Relaxed structures from a DFT study of gaseous Mo(C2H4); name: (ethylene)molybdenum

They can include metastable forms and fragments. An ion may have rearranged or come apart. Learned potentials proposed many of the starting structures.

The neutral form of Mo(C2H4) (2 C, 4 H and 1 Mo atoms, quintet), relaxed in ωB97X-D3(BJ):
7
pbc="F F F"
Mo 1.372 -0.628 -1.1
C 0.355 0.579 0.29
C -0.509 -0.509 -0.167
H 0.133 1.594 -0.041
H 0.737 0.547 1.31
H -1.346 -0.269 -0.822
H -0.742 -1.315 0.53

The cation of Mo(C2H4) (2 C, 4 H and 1 Mo atoms, charge +1, sextet), relaxed in ωB97X-D3(BJ):
7
pbc="F F F"
Mo 1.492 -0.69 -1.22
C 0.196 0.598 0.381
C -0.613 -0.406 -0.04
H 0.159 1.582 -0.081
H 0.783 0.503 1.291
H -1.321 -0.255 -0.852
H -0.697 -1.333 0.521

The anion of Mo(C2H4) (2 C, 4 H and 1 Mo atoms, charge -1, quartet), relaxed in ωB97X-D3(BJ):
7
pbc="F F F"
Mo 1.395 -0.66 -1.1
C -0.409 -0.618 0.019
C 0.266 0.686 0.094
H -0.438 -1.238 0.918
H -1.339 -0.688 -0.55
H 0.712 0.985 1.045
H -0.186 1.534 -0.426
